Relaxed structures from a DFT study of the aqueous cleavage of the Ge-O bond of GeCl(OH)2-OGeH3 (a cluster model of GeO2) by HCl; 3 further explicit waters, its parts already together

They can include metastable forms and fragments. Learned potentials proposed many of the starting structures.

The reactants' complex (2 Cl, 2 Ge, 12 H and 6 O atoms, singlet), relaxed in B3LYP-D4 in a continuum of water:
22
pbc="F F F"
O -1.053 -1.674 -1.894
Ge 0.002 -0.269 -2.047
O 1.711 -0.57 -1.713
Cl -0.087 0.328 -4.116
O -0.64 1.033 -1.024
Ge 0.07 2.724 -0.747
Cl 2.174 -1.764 1.125
O -0.841 -2.4 0.749
O 0.681 0.605 2.506
O -1.461 0.061 1.263
H -1.03 -2.038 -0.974
H 1.859 -0.936 -0.8
H 0.363 3.292 -2.14
H -1.063 3.436 -0.006
H 1.331 2.528 0.104
H 1.26 -0.097 2.114
H -1.193 -3.188 1.192
H 0.132 -2.371 0.935
H 1.035 1.442 2.162
H -0.631 0.334 1.831
H -1.269 0.464 0.353
H -1.35 -0.941 1.127

The products' complex (2 Cl, 2 Ge, 12 H and 6 O atoms, singlet), relaxed in B3LYP-D4 in a continuum of water:
22
pbc="F F F"
O 0.53 1.897 1.331
Ge -1.019 1.334 1.958
O -1.893 0.241 0.898
Cl -2.364 2.978 2.361
O -0.159 -1.339 -0.33
Ge -0.468 -3.145 -0.345
Cl -0.549 0.402 3.852
O 2.096 -0.399 0.85
O -0.395 0.378 -2.425
O 0.314 2.679 -1.168
H 0.454 2.227 0.376
H -1.259 -0.391 0.436
H -0.485 -3.62 1.116
H -1.835 -3.261 -1.026
H 0.663 -3.796 -1.155
H 2.807 -0.215 0.216
H 1.695 0.476 1.047
H 0.095 1.858 -1.684
H 0.198 0.102 -3.14
H -0.295 -0.313 -1.722
H 0.711 -1.087 0.082
H 1.157 2.995 -1.528

An intermediate (2 Cl, 2 Ge, 12 H and 6 O atoms, singlet), relaxed in B3LYP-D4 in a continuum of water:
22
pbc="F F F"
O -0.465 -2.97 -1.376
Ge -0.149 -1.251 -0.958
O -0.419 0.124 -2.102
Cl -2.449 -1.108 -0.317
O 0.368 -0.827 0.709
Ge 1.611 -1.725 1.734
Cl 2.055 -1.395 -1.738
O 0.121 1.694 1.131
O -2.448 1.732 1.231
O 0.744 2.456 -1.228
H 0.346 -3.362 -1.743
H -1.36 0.371 -2.092
H 2.937 -0.97 1.583
H 1.027 -1.617 3.148
H 1.667 -3.163 1.209
H -2.604 0.894 0.746
H -0.894 1.813 1.193
H 0.25 0.682 1.026
H -2.868 2.42 0.689
H 1.7 2.48 -1.391
H 0.412 2.083 0.221
H 0.417 1.637 -1.676

An intermediate (2 Cl, 2 Ge, 12 H and 6 O atoms, singlet), relaxed in B3LYP-D4 in a continuum of water:
22
pbc="F F F"
O 0.216 1.509 -1.168
Ge 1.729 0.532 -1.146
O 1.92 -1.067 -1.928
Cl 3.321 1.259 0.182
O 0.945 -0.468 0.328
Ge 0.208 -2.186 0.306
Cl 2.569 1.652 -3.021
O -2.532 0.604 1.901
O 0.112 0.881 2.343
O -2.291 0.417 -0.811
H 0.247 2.188 -1.862
H 2.29 -0.976 -2.821
H -0.678 -2.255 -0.939
H 1.407 -3.134 0.279
H -0.573 -2.207 1.623
H 0.328 1.823 2.262
H -2.504 0.484 0.917
H -2.837 -0.247 2.252
H -0.879 0.826 2.247
H -2.25 -0.506 -1.104
H -1.384 0.77 -0.967
H 0.636 0.098 1.126
